Relaxed structures: ScBi2SeS3Cl

Biaxial strain was applied to ScBi2SeS3Cl in the (001) plane. Positive strain is tensile. Indices refer to the conventional cell of the ordered crystal (Cm). The atoms and the rest of the lattice relaxed, so that the only stress is the imposed one.

ScBi2SeS3Cl (Cm), relaxed in HSE06 (VASP):
{"group": "Cm", "cell": {"a": 12.69, "b": 3.834, "c": 9.638, "beta": 119.96}, "sites": [["Bi", "2a", 0.2009, 0, 0.7529], ["Bi", "2a", 0.2975, 0.5, 0.248], ["Cl", "2a", 0.4977, 0, 0.5001], ["S", "2a", 0.1139, 0.5, 0.948], ["S", "2a", 0.1765, 0, 0.2962], ["S", "2a", 0.3849, 0, 0.056], ["Sc", "2a", 0.0023, 0, 0.0062], ["Se", "2a", 0.3264, 0.5, 0.6926]]}

ScBi2SeS3Cl (Cm), relaxed in r2SCAN (VASP):
{"group": "Cm", "cell": {"a": 12.591, "b": 3.862, "c": 9.349, "beta": 118.4}, "sites": [["Bi", "2a", 0.2029, 0, 0.7466], ["Bi", "2a", 0.2949, 0.5, 0.2543], ["Cl", "2a", 0.4987, 0, 0.4991], ["S", "2a", 0.1156, 0.5, 0.9477], ["S", "2a", 0.1702, 0, 0.3019], ["S", "2a", 0.3829, 0, 0.0565], ["Sc", "2a", 0.0021, 0, 0.0066], ["Se", "2a", 0.3328, 0.5, 0.6872]]}

ScBi2SeS3Cl (Cm), +0.75% biaxial strain in the (001) plane, relaxed in HSE06 (VASP):
{"group": "Cm", "cell": {"a": 12.783, "b": 3.862, "c": 9.616, "beta": 120.26}, "sites": [["Bi", "2a", 0.203, 0, 0.7521], ["Bi", "2a", 0.2985, 0.5, 0.247], ["Cl", "2a", 0.0024, 0.5, 0.4999], ["S", "2a", 0.1141, 0.5, 0.9433], ["S", "2a", 0.3221, 0.5, 0.7034], ["S", "2a", 0.3872, 0, 0.0527], ["Sc", "2a", 0.4976, 0.5, 0.9937], ["Se", "2a", 0.175, 0, 0.3079]]}

ScBi2SeS3Cl (Cm), +0.75% biaxial strain in the (001) plane, relaxed in PBEsol (GPAW) (doubtful: it relaxed to a cell whose proportions differ from the given one's by over 8%):
{"group": "Cm", "cell": {"a": 12.332, "b": 3.878, "c": 8.557, "beta": 115.23}, "sites": [["Bi", "2a", 0.2041, 0, 0.7291], ["Bi", "2a", 0.2922, 0.5, 0.271], ["Cl", "2a", 0.0003, 0.5, 0.4976], ["S", "2a", 0.1184, 0.5, 0.9447], ["S", "2a", 0.1594, 0, 0.3168], ["S", "2a", 0.3783, 0, 0.0574], ["Sc", "2a", 0.0023, 0, 0.0083], ["Se", "2a", 0.3449, 0.5, 0.6751]]}

ScBi2SeS3Cl (Cm), +0.75% biaxial strain in the (001) plane, relaxed in r2SCAN (VASP):
{"group": "Cm", "cell": {"a": 12.689, "b": 3.891, "c": 9.322, "beta": 118.7}, "sites": [["Bi", "2a", 0.2036, 0, 0.7468], ["Bi", "2a", 0.2944, 0.5, 0.2546], ["Cl", "2a", 0.4985, 0, 0.4992], ["S", "2a", 0.1146, 0.5, 0.9469], ["S", "2a", 0.1715, 0, 0.3024], ["S", "2a", 0.3839, 0, 0.0572], ["Sc", "2a", 0.0022, 0, 0.0065], ["Se", "2a", 0.3313, 0.5, 0.6865]]}

ScBi2SeS3Cl (Cm), +1.5% biaxial strain in the (001) plane, relaxed in HSE06 (VASP):
{"group": "Cm", "cell": {"a": 12.88, "b": 3.891, "c": 9.608, "beta": 120.62}, "sites": [["Bi", "2a", 0.2021, 0, 0.7533], ["Bi", "2a", 0.2965, 0.5, 0.2476], ["Cl", "2a", 0.4975, 0, 0.5002], ["S", "2a", 0.1116, 0.5, 0.9467], ["S", "2a", 0.1795, 0, 0.2969], ["S", "2a", 0.3871, 0, 0.0574], ["Sc", "2a", 0.0025, 0, 0.0063], ["Se", "2a", 0.3233, 0.5, 0.6916]]}

ScBi2SeS3Cl (Cm), +1.5% biaxial strain in the (001) plane, relaxed in PBEsol (GPAW) (doubtful: it relaxed to a cell whose proportions differ from the given one's by over 8%):
{"group": "Cm", "cell": {"a": 12.424, "b": 3.907, "c": 8.533, "beta": 115.44}, "sites": [["Bi", "2a", 0.2045, 0, 0.7287], ["Bi", "2a", 0.2919, 0.5, 0.2708], ["Cl", "2a", 0.0001, 0.5, 0.4979], ["S", "2a", 0.1176, 0.5, 0.9443], ["S", "2a", 0.1609, 0, 0.3171], ["S", "2a", 0.3789, 0, 0.0576], ["Sc", "2a", 0.0024, 0, 0.0086], ["Se", "2a", 0.3437, 0.5, 0.675]]}

ScBi2SeS3Cl (Cm), +1.5% biaxial strain in the (001) plane, relaxed in r2SCAN (VASP):
{"group": "Cm", "cell": {"a": 12.784, "b": 3.92, "c": 9.311, "beta": 119.03}, "sites": [["Bi", "2a", 0.2041, 0, 0.747], ["Bi", "2a", 0.294, 0.5, 0.2544], ["Cl", "2a", 0.4982, 0, 0.4993], ["S", "2a", 0.1136, 0.5, 0.9464], ["S", "2a", 0.173, 0, 0.3026], ["S", "2a", 0.385, 0, 0.0577], ["Sc", "2a", 0.0023, 0, 0.0065], ["Se", "2a", 0.3298, 0.5, 0.686]]}

ScBi2SeS3Cl (Cm), +1.5% biaxial strain in the (001) plane, other dimensions held, relaxed in HSE06 (VASP):
{"group": "Cm", "cell": {"a": 12.876, "b": 3.891, "c": 9.661, "beta": 120.22}, "sites": [["Bi", "2a", 0.2039, 0, 0.7532], ["Bi", "2a", 0.2975, 0.5, 0.2457], ["Cl", "2a", 0.0027, 0.5, 0.5002], ["S", "2a", 0.1137, 0.5, 0.9441], ["S", "2a", 0.3215, 0.5, 0.705], ["S", "2a", 0.3876, 0, 0.0518], ["Sc", "2a", 0.4975, 0.5, 0.9936], ["Se", "2a", 0.1756, 0, 0.3063]]}

ScBi2SeS3Cl (Cm), +1.5% biaxial strain in the (001) plane, other dimensions held, relaxed in PBEsol (GPAW) (doubtful: it relaxed to a cell whose proportions differ from the given one's by over 8%):
{"group": "Cm", "cell": {"a": 12.424, "b": 3.907, "c": 8.61, "beta": 115.37}, "sites": [["Bi", "2a", 0.2084, 0, 0.7304], ["Bi", "2a", 0.295, 0.5, 0.2689], ["Cl", "2a", 0, 0.5, 0.502], ["S", "2a", 0.121, 0.5, 0.9431], ["S", "2a", 0.3394, 0.5, 0.685], ["S", "2a", 0.3819, 0, 0.0546], ["Sc", "2a", 0.4976, 0.5, 0.9919], ["Se", "2a", 0.1566, 0, 0.3241]]}

ScBi2SeS3Cl (Cm), +1.5% biaxial strain in the (001) plane, other dimensions held, relaxed in r2SCAN (VASP):
{"group": "Cm", "cell": {"a": 12.783, "b": 3.92, "c": 9.377, "beta": 118.71}, "sites": [["Bi", "2a", 0.2045, 0, 0.7482], ["Bi", "2a", 0.2937, 0.5, 0.253], ["Cl", "2a", 0.498, 0, 0.4993], ["S", "2a", 0.1142, 0.5, 0.9478], ["S", "2a", 0.1724, 0, 0.3006], ["S", "2a", 0.3843, 0, 0.0563], ["Sc", "2a", 0.0024, 0, 0.0066], ["Se", "2a", 0.3305, 0.5, 0.6881]]}
